Relaxed crystal structures

(CO2)3(Cl2) (R-3c), relaxed in r2SCAN:
{"group": "R-3c", "cell": {"a": 11.022, "c": 12.457}, "sites": [["Cl", "12c", 0, 0, 0.17], ["C", "18e", 0.2965, 0, 0.25], ["O", "36f", 0.3529, 0.1135, 0.2835]]}

Be6C2O3 (R-3c), relaxed in r2SCAN:
{"group": "R-3c", "cell": {"a": 9.219, "c": 12.343}, "sites": [["C", "12c", 0, 0, 0.3167], ["O", "18e", 0.3993, 0, 0.25], ["Be", "36f", 0.1828, 0.1377, 0.3691]]}

Be6C2O3 (P1), no spin, relaxed in r2SCAN:
{"group": "P1", "cell": {"a": 5.274, "b": 6.337, "c": 7.439, "alpha": 57.76, "beta": 65.65, "gamma": 75.54}, "sites": [["C", "1a", 0.2283, 0.4492, 0.3917], ["C", "1a", 0.33, 0.29, 0.3], ["C", "1a", 0.5439, 0.7886, 0.4803], ["C", "1a", 0.6652, 0.6704, 0.6756], ["O", "1a", 0.7025, 0.7265, -0.0146], ["O", "1a", 0.2213, 0.9089, 0.8578], ["O", "1a", 0.8026, 0.1386, 0.9964], ["O", "1a", 0.3044, 0.2867, 0.9239], ["O", "1a", 0.8354, 0.268, 0.2946], ["O", "1a", 0.1414, 0.9003, 0.2538], ["Be", "1a", 0.6569, 0.0989, 0.2604], ["Be", "1a", 0.4756, 0.7291, -0.1082], ["Be", "1a", 0.1469, 0.0739, 0.9806], ["Be", "1a", 0.1568, 0.1925, 1.1864], ["Be", "1a", 0.9694, 0.2382, 0.467], ["Be", "1a", 0.338, 0.704, 0.3979], ["Be", "1a", 0.2784, 0.9577, 0.5997], ["Be", "1a", 0.5998, 0.353, 0.8602], ["Be", "1a", 0.914, 0.6789, 0.4336], ["Be", "1a", 0.6079, 0.4711, 0.2234], ["Be", "1a", -0.127, 0.8013, 0.707], ["Be", "1a", 0.884, -0.0478, 0.8968]]}

Be3B6C2 (R-3c), relaxed in r2SCAN:
{"group": "R-3c", "cell": {"a": 5.71, "c": 18.408}, "sites": [["C", "12c", 0, 0, 0.1686], ["Be", "18e", 0.2398, 0, 0.25], ["B", "36f", 0.3445, 0.1682, -0.0067]]}
